Relaxed surfaces of TlScW2O8 (P2/c)

Miller indices refer to the conventional cell with roughly a = 11.3 Å, b = 5.9 Å, c = 5.2 Å, beta = 91.5°. A slab's termination, or an adsorbate's site, needn't be the most stable one. Unless it was free, the lattice is the bulk crystal's, which may come from another functional.

A (100) slab (16 O, 2 Sc, 2 Tl and 4 W atoms), relaxed in r2SCAN with the first 8 atoms held:
24
Lattice="5.0337 0 0 0 5.8302 0 0 0 24.0772" pbc="T T F"
Sc 3.775 1.865 11.054
Sc 1.258 3.965 11.054
O 0.479 2.182 12.199
O 2.996 3.649 12.199
O 2.782 0.68 12.363
O 0.266 5.15 12.363
W 1.229 1.058 13.481
W 3.746 4.772 13.481
O 0.666 2.198 7.647
O 3.183 3.633 7.647
O 2.901 0.536 7.908
O 0.384 5.294 7.908
W 1.301 1.034 8.685
W 3.818 4.796 8.685
O 4.844 0.679 9.962
O 2.327 5.151 9.962
O 2.032 2.189 10.08
O 4.549 3.641 10.08
O 4.734 0.484 14.479
O 2.217 5.346 14.479
O 1.782 2.187 14.739
O 4.299 3.643 14.739
Tl 3.663 1.641 16.237
Tl 1.146 4.19 16.237
